Relaxed structures from a DFT study of interstitial C in In3AlAs4 (P-43m)

They can include metastable forms and reference structures, such as a clean host or a free molecule. Learned potentials proposed many of the starting structures, and made any amorphous part.

A periodic cell (Al12As48CIn36, charge -1, atomic moments summing to 0.5 μB), relaxed in r2SCAN+rVV10:
97
Lattice="5.9727 11.9455 5.9727 5.9727 5.9727 -11.9455 -5.9727 11.9455 -5.9727" pbc="T T T"
As 1.413 19.373 -16.477
In 2.97 11.983 -14.925
As 1.439 16.401 -13.534
As 4.52 13.432 -13.376
As 4.514 25.31 -13.369
Al 0.103 18.025 -12.273
In 2.801 20.755 -12.051
Al 5.873 23.796 -11.954
Al 5.954 5.993 -11.92
Al -0.014 11.978 -11.936
In -2.951 14.975 -11.891
In 2.951 14.986 -11.936
Al 5.942 17.937 -11.928
C 1.346 19.291 -11.536
As 4.52 10.57 -10.57
As -1.326 16.612 -10.638
As 4.387 22.343 -10.565
As 1.406 13.419 -10.507
As 7.308 13.407 -10.465
As 4.476 16.565 -10.476
As 7.375 19.361 -10.492
As 0.913 18.892 -9.727
In 5.925 9.019 -8.991
In 2.979 11.981 -8.973
In 8.914 11.974 -8.971
In 0.004 15.053 -8.98
In 5.938 20.948 -8.97
In 2.98 23.887 -8.963
In 5.939 26.802 -9.032
In 0.003 8.986 -8.919
In -2.988 11.992 -8.919
In 5.89 14.979 -8.925
In 8.935 17.952 -8.914
In 3.075 17.955 -8.717
As 4.447 7.445 -7.518
As 1.458 10.539 -7.386
As 7.355 10.566 -7.429
As -1.412 13.446 -7.411
As 4.514 13.38 -7.364
As 7.369 16.506 -7.377
As 10.507 19.383 -7.374
As 7.374 22.498 -7.406
As 4.518 25.323 -7.403
As 1.442 16.448 -7.274
As 4.632 19.427 -7.276
As 1.467 22.611 -7.239
Al 0 5.981 -5.959
Al 5.955 11.946 -5.956
Al -0.006 11.962 -6.003
In 8.928 14.925 -5.974
In -3.008 14.956 -5.969
In 8.922 20.93 -5.971
In 3.007 8.963 -5.947
In 2.958 14.872 -5.883
Al -0.025 17.926 -5.934
Al 5.978 17.918 -5.905
In 2.985 20.938 -5.901
As -1.429 10.508 -4.602
As 10.485 16.486 -4.554
As 1.435 7.409 -4.531
As 4.587 10.49 -4.491
As 1.411 13.307 -4.494
As 7.375 13.38 -4.522
As -1.454 16.498 -4.516
As 4.528 16.476 -4.509
As 1.411 19.362 -4.51
As 7.378 19.373 -4.526
As 4.553 22.505 -4.494
In 3.089 6.018 -3.017
In -0.004 8.985 -2.998
In -2.959 11.938 -3.029
In -0.009 14.916 -2.997
In 2.972 17.922 -2.965
In 8.894 17.902 -3.011
In -0.02 20.921 -2.953
In 0.001 3.052 -2.932
In 2.992 11.903 -2.947
In 5.955 14.927 -2.942
In 5.98 9.106 -2.716
As -1.417 13.362 -1.456
As 1.468 4.621 -1.438
As 1.396 10.521 -1.389
As 4.518 13.373 -1.388
As 1.401 16.473 -1.431
As 7.387 16.479 -1.403
As 4.536 19.351 -1.415
As 1.413 22.489 -1.408
As 4.469 7.454 -1.296
Al -0.01 6.021 -0.031
In 2.963 14.945 0.024
In 2.941 20.883 0
In 2.902 8.98 0.094
Al 5.948 12.024 0.112
As 4.53 16.512 1.447
As 1.371 19.263 1.369
As 4.51 10.542 1.478
As 7.398 13.444 1.494

A periodic cell (Al12As48CIn36, charge +1, atomic moments summing to 0.5 μB), relaxed in r2SCAN+rVV10:
97
Lattice="5.9727 11.9455 5.9727 5.9727 5.9727 -11.9455 -5.9727 11.9455 -5.9727" pbc="T T T"
As 1.453 16.483 -13.428
As 4.526 25.347 -13.346
Al -0.025 11.998 -11.976
In 3.012 14.908 -12.001
Al 0.018 17.898 -11.989
In 2.959 20.903 -11.979
Al 5.957 23.894 -11.942
As 4.565 10.453 -10.58
As 1.473 13.36 -10.556
As 4.527 16.481 -10.555
As 7.308 19.379 -10.569
As -1.387 16.471 -10.544
As 1.423 19.332 -10.547
As 4.499 22.475 -10.544
In 6.021 8.76 -9.18
In 8.783 17.884 -9.057
In 3.015 11.897 -9.005
In -2.833 12.032 -9.024
In 5.926 14.89 -9.011
In 0.122 14.982 -8.995
In 2.997 17.927 -8.986
In 0.003 20.885 -8.976
In 5.909 20.921 -8.972
In 2.955 23.884 -8.96
In 5.97 26.9 -9
As 4.571 7.348 -7.486
As 7.372 10.404 -7.543
As 10.208 19.458 -7.53
As 7.32 22.531 -7.456
As 1.462 10.483 -7.432
As 4.529 13.336 -7.432
As -1.271 13.4 -7.446
As 1.463 16.55 -7.368
As 7.312 16.458 -7.429
As 4.514 19.359 -7.4
As 1.403 22.456 -7.4
As 4.519 25.347 -7.439
Al 5.929 11.822 -6.065
In -2.786 15.006 -6.064
In 3.017 8.902 -6.031
C -4.922 11.936 -5.971
Al 0.082 11.926 -5.985
In 8.755 14.8 -6.008
In 2.996 14.918 -5.996
Al 5.924 17.909 -5.985
Al 11.112 17.895 -5.984
In 2.958 20.914 -5.963
In 8.789 20.999 -5.966
In -2.833 8.878 -5.891
Al 0.05 18 -5.92
As -4.204 13.214 -4.736
As 1.48 7.336 -4.582
As 4.526 10.458 -4.573
As 7.277 13.244 -4.56
As 4.575 22.459 -4.594
As -1.276 10.463 -4.525
As 1.46 13.368 -4.542
As -1.354 16.54 -4.521
As 4.519 16.484 -4.545
As 7.342 19.341 -4.549
As 10.188 16.333 -4.447
As 1.404 19.476 -4.418
In 0.011 2.951 -2.956
In 3.035 5.942 -2.999
In -2.985 5.98 -2.995
In 0.128 8.896 -2.971
In -2.821 11.854 -2.954
In 3.003 11.914 -3
In 0.04 14.931 -2.987
In 5.915 14.882 -3.009
In -2.976 17.92 -2.99
In 2.964 17.924 -2.989
In 5.951 20.912 -2.985
In 8.795 17.917 -2.9
In 0.014 21.084 -2.78
As -1.384 7.376 -1.458
As 1.467 4.51 -1.435
As 4.565 7.391 -1.425
As 1.478 10.499 -1.401
As 4.522 13.345 -1.41
As -1.401 13.395 -1.425
As 7.316 16.412 -1.39
As 1.428 16.5 -1.412
As 4.58 19.293 -1.442
As 1.75 22.62 -1.265
Al 0.026 5.94 -0.023
In 3.033 8.941 0.032
Al -0.012 11.922 -0.032
Al 5.963 11.932 0.017
In 2.975 14.923 0.003
In 8.954 14.924 0.008
Al 5.951 17.864 0.033
As 1.437 7.38 1.412
As 7.402 13.354 1.448
As 1.426 19.36 1.413
As 4.548 10.536 1.489
As 4.53 16.451 1.462

A periodic cell (Al6As24CIn18, charge +2), relaxed in r2SCAN+rVV10:
49
Lattice="-5.9727 -5.9727 5.9727 -5.9727 5.9727 5.9727 -5.9727 0 -11.9455" pbc="T T T"
As -7.412 1.476 -7.439
In -9.02 -3.024 -6.038
Al -5.987 0.061 -6.024
In -8.935 3.068 -6.03
Al -11.861 0.042 -5.943
As -7.483 -1.372 -4.667
As -10.55 -4.533 -4.559
As -10.485 1.536 -4.569
As -4.592 1.443 -4.541
In -8.978 0.072 -3.054
In -11.998 3.058 -3.066
In -11.963 -2.957 -3.025
In -2.97 0.033 -3.05
In -6.353 -2.562 -2.711
As -10.506 -1.381 -1.51
As -13.41 1.492 -1.534
As -7.41 1.459 -1.47
As -10.568 4.578 -1.477
As -4.519 -1.307 -1.394
Al -11.9 0.132 -0.172
In -9.107 2.91 -0.103
In -9.075 -2.955 -0.004
Al -5.958 0.122 0.013
C -10.653 1.387 0.788
As -7.345 -1.467 1.33
As -13.319 -1.313 1.325
As -1.474 -1.382 1.353
As -4.53 1.506 1.431
As -7.509 4.479 1.359
As -10.429 1.487 2.521
In -5.907 -3.002 2.944
In -11.999 -2.91 2.913
In -14.942 -0.011 2.908
In -5.961 3.071 2.941
In -2.973 0.033 2.957
In -8.475 -0.35 3.319
As -7.404 -4.506 4.475
As -10.56 -1.398 4.516
As -4.54 -1.391 4.501
As -13.453 1.434 4.545
As -7.289 1.528 4.61
Al -5.997 -5.93 5.927
In -8.933 -2.98 5.947
Al -12.006 0.006 5.979
In -9.009 2.989 5.964
As -7.378 -1.398 7.346
As -10.524 1.398 7.359
In -8.946 -0.014 8.904
As -10.523 -1.367 10.48

A periodic cell (Al6As24CIn18, charge +2), relaxed in r2SCAN+rVV10:
49
Lattice="-5.9727 -5.9727 5.9727 -5.9727 5.9727 5.9727 -5.9727 0 -11.9455" pbc="T T T"
As -7.45 1.512 -7.405
As -10.543 4.574 -7.36
Al -5.977 0.185 -5.962
In -8.996 -2.915 -5.938
In -8.992 3.033 -5.946
As -7.371 -1.364 -4.579
As -10.518 1.366 -4.603
As -10.597 -4.469 -4.527
As -4.54 1.515 -4.489
In -12.306 2.704 -3.286
In -12.012 -2.898 -2.975
In -6.007 -2.916 -2.967
In -8.966 -0.006 -2.973
In -3.034 0.046 -2.929
As -9.963 3.793 -1.997
As -7.407 -4.471 -1.357
As -10.527 -1.413 -1.415
As -4.563 -1.414 -1.406
As -13.447 1.435 -1.363
As -7.339 1.381 -1.435
C -10.736 5.117 -1.193
Al -11.937 0.026 -0.007
In -8.972 -2.915 0.059
Al -5.949 -0.019 0.057
In -8.656 2.728 0.349
As -1.505 -1.36 1.427
As -13.407 -1.374 1.465
As -7.42 -1.387 1.477
As -10.572 1.443 1.486
As -4.567 1.453 1.466
As -7.392 4.626 1.506
In -6.014 -2.984 2.997
In -11.957 -2.922 3.024
In -8.985 0.006 3.042
In -3.04 0.037 3.042
In -14.909 0.248 2.963
In -5.968 3.008 3.037
As -4.582 -1.433 4.539
As -7.429 -4.517 4.576
As -10.533 -1.407 4.586
As -7.431 1.465 4.555
Al -6.026 -0.022 5.927
Al -5.998 -5.948 5.979
In -8.988 -2.982 6.007
Al -11.938 0.024 5.992
In -9.006 2.994 5.972
As -7.453 -1.383 7.399
As -10.541 1.457 7.428
In -9.017 -0.003 8.974

A periodic cell (Al6As24CIn18, charge +2), relaxed in r2SCAN+rVV10:
49
Lattice="-5.9727 -5.9727 5.9727 -5.9727 5.9727 5.9727 -5.9727 0 -11.9455" pbc="T T T"
As -7.46 1.375 -7.395
In -8.806 -2.828 -6.241
Al -5.948 0.034 -5.966
In -9.026 2.956 -5.971
C -10.809 -4.854 -5.001
As -7.382 -1.414 -4.543
As -10.539 1.404 -4.539
As -4.534 1.418 -4.534
As -9.921 -3.939 -3.839
In -2.993 -0.052 -3.003
In -8.969 0.005 -2.998
In -11.961 2.981 -3.04
In -5.952 2.956 -2.983
In -12.275 -2.703 -2.712
As -13.359 1.379 -1.473
As -7.415 1.42 -1.453
As -10.505 -1.364 -1.354
As -4.555 -1.423 -1.425
As -10.567 4.491 -1.405
In -8.971 -3.001 0.034
Al -5.996 -0.003 -0.018
In -8.951 2.94 0.015
Al -11.937 0.064 0.067
As -13.354 -1.484 1.377
As -7.423 -1.418 1.412
As -1.43 -1.415 1.402
As -4.576 1.418 1.411
As -7.405 4.527 1.412
As -10.498 1.436 1.478
In -6.012 -3.003 2.929
In -3.027 -0.015 2.921
In -8.958 -0.031 3.006
In -11.919 2.995 2.99
In -5.999 2.966 2.959
In -14.656 -0.327 3.259
As -7.436 -4.539 4.487
As -10.528 -1.44 4.544
As -4.611 -1.421 4.492
As -7.407 1.422 4.53
As -4.545 4.509 4.498
As -13.316 1.453 4.598
Al -6.027 5.932 5.843
In -9.004 -3.042 5.937
In -8.954 2.986 5.937
Al -11.907 -0.017 6.011
Al -5.986 0.016 5.964
As -7.459 -1.425 7.335
As -10.502 1.45 7.392
In -9.004 -0.007 8.923

A periodic cell (Al6As24CIn18, atomic moments summing to 1 μB), relaxed in r2SCAN+rVV10:
49
Lattice="-5.9727 -5.9727 5.9727 -5.9727 5.9727 5.9727 -5.9727 0 -11.9455" pbc="T T T"
As -7.451 1.505 -7.455
In -9.081 -2.93 -6.054
Al -5.993 0.082 -6.06
In -8.968 3.049 -5.949
As -7.535 -1.275 -4.712
As -10.578 -4.531 -4.624
As -10.58 1.492 -4.593
In -11.99 -2.966 -3.077
In -6.309 -2.921 -3.147
In -3.069 -0.018 -3.034
In -9.032 0.079 -3.041
In -11.954 3.085 -3.03
In -14.775 -0.015 -2.854
C -7.943 -4.042 -1.979
As -4.686 -1.477 -1.531
As -10.675 -1.289 -1.534
As -7.446 1.453 -1.475
As -10.483 4.65 -1.482
As -13.334 1.552 -1.379
In -9.102 -2.938 -0.325
Al -6.029 -0.012 -0.052
Al -11.977 0.084 0.037
In -9.022 2.996 -0.038
As -10.497 -4.492 1.319
As -7.514 -1.471 1.293
As -1.5 -1.411 1.366
As -4.588 1.417 1.383
As -13.406 -1.328 1.475
As -10.589 1.5 1.48
As -7.435 4.454 1.482
In -11.967 -2.985 2.924
In -6.05 -3.004 2.873
In -8.979 0.001 2.933
In -3.025 0.021 2.956
In -14.909 0.239 3
In -5.975 2.927 3.019
As -4.651 -1.401 4.445
As -7.424 -4.588 4.457
As -10.463 -1.512 4.502
As -7.462 1.42 4.533
As -12.613 1.564 5.279
In -8.936 -3.069 5.933
Al -6.017 0.017 5.941
In -9.061 2.977 5.921
Al -6.012 5.963 5.917
Al -11.603 -0.347 6.315
As -7.443 -1.424 7.347
As -10.352 1.372 7.573
As -10.516 -1.425 10.497

A periodic cell (Al6As24CIn18, charge +1, atomic moments summing to 0.5 μB), relaxed in r2SCAN+rVV10:
49
Lattice="-5.9727 -5.9727 5.9727 -5.9727 5.9727 5.9727 -5.9727 0 -11.9455" pbc="T T T"
As -7.387 1.413 -7.492
In -9.102 2.906 -6.208
In -8.982 -3.007 -6.032
Al -5.989 0.117 -5.903
C -10.68 1.354 -5.424
As -10.517 -4.555 -4.588
As -7.416 -1.437 -4.602
As -4.541 1.46 -4.474
As -10.206 1.727 -3.74
In -11.966 -2.955 -3.097
In -2.962 -0.027 -3.01
In -12.124 3.358 -2.779
In -8.729 -0.247 -2.709
As -4.518 -1.448 -1.47
As -13.359 1.419 -1.502
As -10.568 -1.52 -1.399
As -7.302 1.443 -1.351
As -10.493 4.699 -1.309
In -8.953 -3.072 -0.012
Al -12.002 -0.046 -0.023
Al -5.872 -0.002 0.017
In -8.999 2.948 -0.017
As -13.497 -1.535 1.341
As -7.383 -1.452 1.341
As -7.428 4.557 1.336
As -10.568 1.389 1.379
As -4.462 1.487 1.378
In -5.965 -3.027 2.869
In -14.936 -0.016 2.928
In -8.972 -0.047 2.87
In -2.937 -0.011 2.858
In -11.928 2.994 2.935
In -5.985 3.017 2.864
In -11.981 -2.952 2.964
As -4.47 -1.499 4.358
As -7.417 1.422 4.357
As -7.379 -4.535 4.47
As -10.515 -1.414 4.477
As -13.375 1.425 4.456
Al -5.862 0.032 5.659
In -8.906 -2.942 5.876
Al -11.954 -0.004 5.883
In -8.947 2.903 5.863
As -7.283 -1.349 7.227
As -7.387 4.534 7.236
As -10.509 1.395 7.306
In -8.886 0.001 8.8
As -10.518 -1.373 10.361
Al -11.906 0.029 11.847

A periodic cell (Al6As24CIn18, charge +1, atomic moments summing to 0.5 μB), relaxed in r2SCAN+rVV10:
49
Lattice="-5.9727 -5.9727 5.9727 -5.9727 5.9727 5.9727 -5.9727 0 -11.9455" pbc="T T T"
As -7.352 -1.381 -10.537
As -7.412 1.433 -7.41
In -8.968 -2.944 -5.992
In -8.958 2.963 -5.961
Al -6.041 0.05 -5.895
As -10.569 -4.507 -4.629
As -13.251 -1.457 -4.569
As -10.517 1.407 -4.561
As -7.418 -1.445 -4.495
As -4.701 1.561 -4.396
In -11.899 -3.004 -2.959
In -8.953 0.026 -2.972
In -11.953 2.983 -3.008
In -6.026 -3.035 -2.913
In -14.744 -0.074 -2.944
In -3.189 0.025 -2.928
As -7.782 -4.413 -1.514
As -16.422 -1.412 -1.462
As -4.612 -1.478 -1.36
As -10.592 -1.335 -1.42
As -13.356 1.472 -1.392
As -7.447 1.467 -1.362
As -10.61 4.563 -1.381
Al -6.001 0.009 0.022
In -9.185 2.868 0.014
In -9.169 -2.881 0.085
Al -12.028 0.002 0.06
As -7.373 -1.499 1.401
As -4.487 1.446 1.359
As -13.438 -1.426 1.491
As -7.725 4.403 1.545
As -10.599 1.324 1.551
In -5.876 -3.188 2.756
In -15.129 -0.033 2.907
In -5.86 3.077 2.868
In -8.785 0.043 2.954
In -2.987 0.001 2.966
In -11.997 -2.769 3.236
As -7.358 -4.617 4.399
As -4.554 -1.525 4.403
As -7.233 1.484 4.453
As -10.227 -1.267 4.731
In -8.772 3.058 5.848
Al -5.906 -0.038 5.889
In -8.754 -3.073 5.972
Al -12.789 -0.002 5.972
C -10.9 0.011 5.985
As -10.15 1.268 7.205
Al -11.927 0.001 11.867

A periodic cell (Al6As24CIn18, charge +2), relaxed in HSE06:
49
Lattice="-5.9727 -5.9727 5.9727 -5.9727 5.9727 5.9727 -5.9727 0 -11.9455" pbc="T T T"
As -7.376 1.364 -7.54
As -10.588 -1.497 -7.318
In -8.741 -2.91 -6.118
Al -5.961 0.012 -6.039
In -8.717 2.905 -5.933
As -10.198 -4.734 -4.745
As -7.355 -1.392 -4.554
As -10.467 1.462 -4.622
As -4.596 1.471 -4.623
In -11.882 -3.168 -3.193
In -3.182 -0.036 -3.063
In -11.83 3.08 -3.101
In -8.959 0.009 -3.017
In -14.723 0.078 -3.038
In -5.927 2.95 -2.941
As -10.512 -1.527 -1.584
As -13.192 1.472 -1.504
As -10.461 4.571 -1.465
As -4.629 -1.415 -1.381
As -7.422 1.426 -1.436
As -16.253 -1.258 -1.232
Al -11.833 -0.036 -0.083
In -8.969 -2.949 -0.022
C -16.908 0.004 0.009
Al -0.898 0.004 0.003
In -8.952 2.972 0.006
Al -6.042 0.041 0.073
As -13.221 -1.445 1.4
As -10.501 1.419 1.414
As -7.423 -1.45 1.473
As -7.468 4.56 1.481
As -1.753 -1.565 1.571
As -4.702 1.554 1.574
In -6.02 -3.023 3.041
In -8.949 0.022 2.994
In -11.937 2.983 2.967
In -14.699 -0.115 3.052
In -3.206 0.03 3.059
In -6.067 3.177 3.203
As -7.769 -4.402 4.44
As -10.583 -1.344 4.539
As -13.351 1.481 4.574
As -7.454 1.461 4.613
In -9.172 -2.893 6.048
Al -12.014 -0.004 6.021
Al -6.001 0.015 5.992
In -9.17 2.876 5.987
As -7.384 -1.502 7.369
As -10.59 1.325 7.526

A periodic cell (Al6As24CIn18, charge +1, net moment 1 μB), relaxed in HSE06:
49
Lattice="-5.9727 -5.9727 5.9727 -5.9727 5.9727 5.9727 -5.9727 0 -11.9455" pbc="T T T"
As -7.363 1.36 -7.542
As -10.579 -1.48 -7.334
In -8.776 -2.92 -6.091
Al -5.952 0.004 -6.048
In -8.758 2.906 -5.971
As -10.162 -4.705 -4.735
As -7.353 -1.383 -4.562
As -10.461 1.448 -4.613
As -4.592 1.465 -4.62
In -11.858 -3.18 -3.207
In -3.179 -0.036 -3.06
In -11.837 3.067 -3.097
In -14.764 0.042 -3.02
In -8.958 0.002 -3.011
In -5.932 2.966 -2.957
As -10.522 -1.524 -1.574
As -13.214 1.481 -1.518
As -10.451 4.559 -1.464
As -4.637 -1.415 -1.384
As -7.415 1.43 -1.435
As -16.207 -1.269 -1.245
Al -11.875 -0.037 -0.083
In -8.97 -2.946 -0.02
C -16.878 0.01 0.012
Al -0.846 -0.003 -0.004
In -8.956 2.966 0.012
Al -6.037 0.049 0.078
As -13.25 -1.457 1.407
As -10.514 1.41 1.414
As -1.748 -1.571 1.547
As -7.425 -1.444 1.476
As -7.463 4.549 1.491
As -4.693 1.561 1.578
In -14.746 -0.074 3.029
In -8.953 0.029 3.003
In -3.183 0.022 3.044
In -11.952 2.982 2.964
In -6.023 -3.026 3.05
In -6.027 3.196 3.228
As -7.773 -4.41 4.45
As -10.587 -1.343 4.548
As -13.356 1.474 4.579
As -7.447 1.471 4.611
Al -12.023 0.001 6.027
Al -5.999 0.009 5.993
In -9.178 2.875 5.986
In -9.162 -2.886 6.053
As -7.376 -1.498 7.374
As -10.595 1.331 7.517

A periodic cell (Al6As24CIn18, net moment 2 μB), relaxed in HSE06:
49
Lattice="-5.9727 -5.9727 5.9727 -5.9727 5.9727 5.9727 -5.9727 0 -11.9455" pbc="T T T"
As -7.284 -1.301 -10.557
As -7.435 1.414 -7.465
In -8.961 -2.93 -6.08
Al -5.991 0.032 -5.996
In -8.973 2.978 -6.03
As -10.464 -4.491 -4.627
As -7.422 -1.413 -4.591
As -10.512 1.422 -4.591
As -4.576 1.467 -4.545
In -11.941 -3.032 -3.044
In -6.047 -3.009 -3.021
In -8.981 -0.013 -3.019
In -3.081 -0.036 -3.003
In -11.943 2.985 -3.047
In -14.676 -0.159 -2.838
As -10.57 -1.422 -1.479
As -7.441 1.432 -1.463
As -10.552 4.546 -1.463
As -4.627 -1.461 -1.436
As -13.272 1.454 -1.373
In -9.022 -2.971 -0.059
Al -11.92 -0.008 0.038
Al -6.025 0.012 -0.011
In -9.031 2.95 -0.038
As -13.401 -1.45 1.397
As -7.519 -1.376 1.388
As -4.547 1.422 1.378
As -7.526 4.495 1.413
As -10.531 1.422 1.459
In -6.196 -3.096 2.812
In -14.997 -0.031 2.905
In -3.024 -0.04 2.936
In -5.976 2.997 2.886
In -11.968 -2.947 3.005
In -9.026 0.004 3.038
As -4.635 -1.51 4.394
As -13.511 1.434 4.448
As -7.496 -4.56 4.519
As -7.356 1.427 4.47
As -10.628 -1.343 4.614
In -8.729 3.195 5.794
Al -5.917 -5.873 5.901
In -9.023 -2.951 5.924
Al -5.931 -0.014 5.9
Al -12.182 0.099 6.023
C -11.419 1.368 7.242
As -7.357 -1.475 7.319
As -9.729 1.851 7.795
As -10.53 -1.426 10.452

A periodic cell (Al6As24CIn18, charge -1, net moment 1 μB), relaxed in HSE06:
49
Lattice="-5.9727 -5.9727 5.9727 -5.9727 5.9727 5.9727 -5.9727 0 -11.9455" pbc="T T T"
In -8.83 0.01 -9.037
As -7.353 1.511 -7.476
In -9.157 2.866 -6.124
In -9.037 -2.905 -5.927
Al -6.008 0.127 -5.932
C -10.638 1.431 -5.581
As -13.263 4.523 -4.611
As -10.564 -4.495 -4.537
As -7.461 -1.318 -4.521
As -4.554 1.469 -4.467
As -11.002 0.972 -3.777
In -14.813 0.097 -3.099
In -5.988 -2.897 -3.024
In -11.945 -2.834 -3.045
In -2.955 0.024 -2.982
In -11.915 3.149 -2.786
In -8.844 0.062 -2.747
As -4.513 -1.401 -1.439
As -13.458 1.527 -1.36
As -10.518 -1.442 -1.34
As -7.297 1.53 -1.3
As -10.481 4.719 -1.324
In -8.976 -3.025 0.021
Al -12.074 -0.025 -0.012
Al -5.893 0.034 0.04
In -8.999 3.023 0.017
As -13.544 -1.525 1.363
As -7.392 -1.427 1.383
As -10.62 1.452 1.372
As -4.442 1.487 1.417
As -7.401 4.615 1.364
In -5.942 -3.021 2.881
In -14.938 0.042 2.935
In -9.023 0.018 2.851
In -5.926 3.086 2.892
In -11.99 -2.906 2.969
As -7.471 1.508 4.292
As -4.478 -1.464 4.351
As -7.374 -4.499 4.506
As -10.495 -1.404 4.488
As -13.379 1.48 4.48
Al -5.861 0.163 5.561
Al -11.934 0.038 5.877
In -8.892 2.995 5.906
In -8.881 -2.899 5.961
As -7.265 -1.258 7.226
As -10.477 1.442 7.29
As -10.451 -1.312 10.373
Al -11.892 0.033 11.866

A periodic cell (Al6As24CIn18, charge +4), relaxed in HSE06:
49
Lattice="-5.9727 -5.9727 5.9727 -5.9727 5.9727 5.9727 -5.9727 0 -11.9455" pbc="T T T"
As -7.402 1.415 -7.406
In -9.076 2.941 -6.077
In -9.005 -2.67 -5.995
Al -6.001 0.061 -5.897
As -10.106 -4.847 -4.822
As -4.514 1.469 -4.552
As -7.357 -1.401 -4.492
As -10.515 1.415 -4.496
In -11.735 3.313 -3.275
In -8.885 0.049 -2.992
In -2.983 -0.013 -2.967
In -12.155 -2.687 -2.704
In -5.704 2.766 -2.684
As -4.554 -1.438 -1.456
As -10.326 -1.447 -1.43
As -7.433 1.424 -1.363
As -10.625 4.46 -1.268
As -13.592 1.182 -1.074
Al -11.666 -0.024 0.006
Al -5.953 -0.041 -0.004
In -8.854 -2.994 0.071
In -8.927 2.978 0.085
C -14.488 0.345 0.386
As -13.594 -1.114 1.24
As -1.498 -1.34 1.354
As -4.548 1.438 1.368
As -7.411 4.578 1.433
As -7.358 -1.421 1.46
As -10.451 1.432 1.503
In -3.022 0.069 2.939
In -6.061 2.898 2.874
In -5.965 -3.001 2.97
In -8.902 -0.025 3.003
In -11.926 2.963 2.988
In -14.98 -0.027 3.344
As -4.636 4.428 4.416
As -7.397 -4.515 4.513
As -4.609 -1.328 4.464
As -7.42 1.449 4.539
As -10.47 -1.372 4.588
As -13.307 1.447 4.599
Al -5.997 5.903 5.803
Al -5.983 0.076 5.945
In -8.972 2.99 5.924
In -8.936 -3.004 5.974
Al -11.917 0.009 6.035
As -7.366 -1.411 7.361
As -10.478 1.468 7.409
In -9.066 -0.105 8.889

A periodic cell (Al6As24CIn18, charge -2), relaxed in HSE06:
49
Lattice="-5.9727 -5.9727 5.9727 -5.9727 5.9727 5.9727 -5.9727 0 -11.9455" pbc="T T T"
As -7.446 1.502 -7.466
In -9.149 -2.886 -6.081
Al -5.998 0.064 -6.07
In -8.957 3.04 -5.929
As -7.55 -1.284 -4.724
As -10.516 -4.57 -4.596
As -10.593 1.486 -4.594
In -11.954 -2.986 -3.089
In -6.37 -2.925 -3.059
In -3.035 0.006 -3.072
In -11.98 3.108 -3.056
In -9.043 0.065 -3.045
In -14.703 -0.073 -2.782
C -7.842 -3.995 -1.837
As -4.687 -1.408 -1.578
As -10.709 -1.27 -1.522
As -7.466 1.48 -1.499
As -10.471 4.643 -1.501
As -13.336 1.591 -1.348
In -9.064 -2.917 -0.359
Al -6.03 0.032 -0.069
In -9.053 2.979 -0.009
Al -11.995 0.1 0.064
As -10.482 -4.487 1.275
As -7.566 -1.365 1.276
As -1.554 -1.43 1.326
As -4.556 1.42 1.386
As -13.426 -1.318 1.509
As -10.635 1.528 1.523
As -7.426 4.411 1.479
In -6.142 -3.157 2.57
In -11.94 -3 2.891
In -9.002 0.048 2.958
In -3.037 -0.017 2.981
In -5.996 2.893 3.017
In -14.797 0.328 3.143
As -4.752 -1.473 4.338
As -7.374 -4.584 4.42
As -10.445 -1.549 4.482
As -4.544 4.514 4.535
As -7.479 1.426 4.575
As -12.44 1.769 5.561
In -8.913 -3.087 5.895
Al -6.002 -0.019 5.913
In -9.215 2.923 5.885
Al -6.002 5.958 5.932
Al -11.679 -0.306 6.21
As -7.424 -1.453 7.343
As -10.252 1.243 7.6

A periodic cell (Al6As24CIn18, charge +3, net moment 1 μB), relaxed in HSE06:
49
Lattice="-5.9727 -5.9727 5.9727 -5.9727 5.9727 5.9727 -5.9727 0 -11.9455" pbc="T T T"
In -8.844 0.077 -9.019
As -10.387 4.27 -7.511
As -10.479 -1.288 -7.422
As -7.269 1.387 -7.412
In -8.801 -2.738 -6.093
C -11.941 -4.817 -5.954
Al -11.945 0.074 -5.964
Al -11.947 5.175 -5.959
Al -5.853 0.016 -5.905
In -8.861 2.839 -5.942
As -10.684 -4.244 -4.715
As -13.407 -1.29 -4.506
As -7.345 -1.349 -4.483
As -10.488 1.408 -4.504
As -4.453 1.449 -4.43
As -13.5 4.253 -4.412
In -5.987 2.997 -2.968
In -12.067 -2.752 -2.853
In -8.936 0.027 -2.931
In -2.913 -0.046 -2.889
In -11.904 2.864 -2.877
As -10.47 -1.384 -1.357
As -4.518 -1.45 -1.39
As -7.39 1.469 -1.406
As -10.519 4.556 -1.448
As -13.422 1.394 -1.348
In -8.954 -3.028 0.004
Al -5.967 0.005 -0.038
In -8.955 3.018 0.002
Al -11.949 0.002 0.059
As -13.393 -1.455 1.411
As -7.442 -1.389 1.375
As -4.486 1.392 1.366
As -10.519 1.472 1.415
As -7.386 4.552 1.459
In -5.839 -2.752 2.866
In -15.003 -0.036 2.89
In -8.976 0.031 2.94
In -5.997 2.868 2.898
In -11.918 3.001 2.98
As -13.454 1.451 4.437
As -10.565 -1.346 4.493
As -7.421 1.408 4.515
As -7.219 -4.248 4.751
Al -12.059 0.017 5.915
In -9.051 2.834 5.952
In -9.115 -2.737 6.106
As -10.645 1.387 7.424
In -9.064 0.082 9.029
